Relaxed surfaces of Ni3V2O8 (Cmce)

Miller indices refer to the conventional cell with roughly a = 5.9 Å, b = 11.4 Å, c = 8.2 Å. A slab's termination, or an adsorbate's site, needn't be the most stable one. Unless it was free, the lattice is the bulk crystal's, which may come from another functional.

A (110) slab (12 Ni, 32 O and 8 V atoms, net moment 8 μB), relaxed in RPBE:
52
Lattice="6.5357 0 0 -0.0016 8.3576 0 0 0 26.3041" pbc="T T F"
O 0.205 3.901 7.102
O 4.847 2.181 7.918
V 6.242 3.094 8.394
Ni 3.113 2.388 8.597
O 2.795 4.288 8.551
O 1.145 1.928 9.013
O 1.054 6.444 9.262
Ni 0.922 0.013 9.367
O 5.777 4.247 9.699
V 2.283 5.251 9.828
Ni 5.64 6.202 9.862
O 5.535 8.269 9.883
O 3.526 1.844 10.473
O 3.694 6.113 10.461
O 1.593 4.176 11.029
V 4.882 0.956 11.126
Ni 1.656 2.123 11.159
O 1.472 0.068 11.272
Ni 6.182 4.166 11.734
O 6.133 2.114 11.755
O 6.195 6.232 11.872
Ni 4.142 6.278 12.439
O 4.341 8.333 12.424
V 0.911 7.383 12.543
O 4.227 4.202 12.554
O 2.161 2.309 13.12
O 2.259 6.487 13.185
O 0.2 0.019 13.748
V 3.511 3.205 13.756
Ni 0.269 2.101 13.862
O 0.077 4.16 13.89
O 4.762 2.053 14.433
O 4.821 6.294 14.555
Ni 4.768 8.343 14.568
O 2.94 4.243 15.02
V 6.069 5.137 15.186
Ni 2.769 6.308 15.157
O 2.823 0.008 15.276
O 0.728 1.944 15.843
O 0.892 6.024 15.839
Ni 5.323 2.038 16.448
O 5.403 4.093 16.428
V 2.139 1.085 16.478
O 5.183 0.077 16.599
Ni 3.473 4.212 16.931
O 3.362 2.283 17.051
O 3.277 6.13 17.284
Ni 1.283 6.579 17.708
O 1.631 0.122 17.756
V 4.707 7.289 17.907
O 6.1 6.375 18.399
O 4.208 8.107 19.192

A (110) slab with H added as an adsorbate (1 H, 12 Ni, 32 O and 8 V atoms, net moment 7 μB), relaxed in RPBE with the first 27 atoms held:
53
Lattice="6.5357 0 0 -0.0016 8.3576 0 0 0 26.3041" pbc="T T F"
O 0.205 3.901 5.852
O 4.847 2.181 6.668
V 6.242 3.094 7.144
Ni 3.113 2.388 7.347
O 2.795 4.288 7.301
O 1.145 1.928 7.763
O 1.054 6.444 8.012
Ni 0.922 0.013 8.117
O 5.777 4.247 8.449
V 2.283 5.251 8.578
Ni 5.64 6.202 8.612
O 5.535 8.269 8.633
O 3.526 1.844 9.223
O 3.694 6.113 9.211
O 1.593 4.176 9.779
V 4.882 0.956 9.876
Ni 1.656 2.123 9.909
O 1.472 0.068 10.022
O 6.133 2.114 10.505
Ni 6.182 4.166 10.484
O 6.195 6.232 10.622
Ni 4.142 6.278 11.189
O 4.341 8.333 11.174
O 4.227 4.202 11.304
V 0.911 7.383 11.293
O 2.161 2.309 11.87
O 2.259 6.487 11.935
O 0.2 0.027 12.493
V 3.515 3.204 12.507
Ni 0.275 2.112 12.65
O 0.125 4.173 12.66
O 4.755 2.064 13.122
Ni 4.766 0.066 13.193
O 4.822 6.328 13.327
O 2.942 4.212 13.83
V 6.104 5.193 13.935
Ni 2.777 6.25 13.946
O 2.953 8.259 14.08
O 0.711 1.679 14.68
O 0.879 6.144 14.687
O 5.501 4.167 15.144
V 2.216 0.951 15.273
Ni 5.352 1.416 15.268
Ni 3.639 4.008 15.66
O 3.49 2.093 15.787
O 3.465 5.883 16.141
O 5.334 8.148 16.348
Ni 0.468 6.999 16.422
O 1.809 8.338 16.595
V 4.531 6.795 17.189
O 5.862 5.851 17.584
O 3.709 7.261 18.734
H 4.208 7.114 19.555

A (110) slab (12 Ni, 32 O and 8 V atoms, net moment 8 μB), relaxed in RPBE with the first 27 atoms held:
52
Lattice="6.5357 0 0 -0.0016 8.3576 0 0 0 26.3041" pbc="T T F"
O 0.205 3.901 5.852
O 4.847 2.181 6.668
V 6.242 3.094 7.144
Ni 3.113 2.388 7.347
O 2.795 4.288 7.301
O 1.145 1.928 7.763
O 1.054 6.444 8.012
Ni 0.922 0.013 8.117
O 5.777 4.247 8.449
V 2.283 5.251 8.578
Ni 5.64 6.202 8.612
O 5.535 8.269 8.633
O 3.526 1.844 9.223
O 3.694 6.113 9.211
O 1.593 4.176 9.779
V 4.882 0.956 9.876
Ni 1.656 2.123 9.909
O 1.472 0.068 10.022
O 6.133 2.114 10.505
Ni 6.182 4.166 10.484
O 6.195 6.232 10.622
Ni 4.142 6.278 11.189
O 4.341 8.333 11.174
O 4.227 4.202 11.304
V 0.911 7.383 11.293
O 2.161 2.309 11.87
O 2.259 6.487 11.935
O 0.201 0.023 12.501
V 3.514 3.2 12.506
Ni 0.27 2.11 12.586
O 0.089 4.179 12.615
O 4.776 2.04 13.188
O 4.781 6.287 13.277
Ni 4.791 8.333 13.314
O 2.921 4.22 13.766
V 6.044 5.149 13.899
Ni 2.719 6.305 13.943
O 2.886 8.355 14.067
O 0.778 1.986 14.543
O 0.795 6.149 14.543
O 5.432 4.072 15.141
V 2.196 1.152 15.199
Ni 5.403 2.012 15.184
O 5.299 8.34 15.477
Ni 3.522 4.199 15.677
O 3.46 2.267 15.796
O 3.235 6.048 15.935
Ni 0.381 7.226 16.135
O 1.616 0.266 16.493
V 4.433 7.185 16.748
O 5.781 6.243 17.277
O 3.847 7.927 18.04
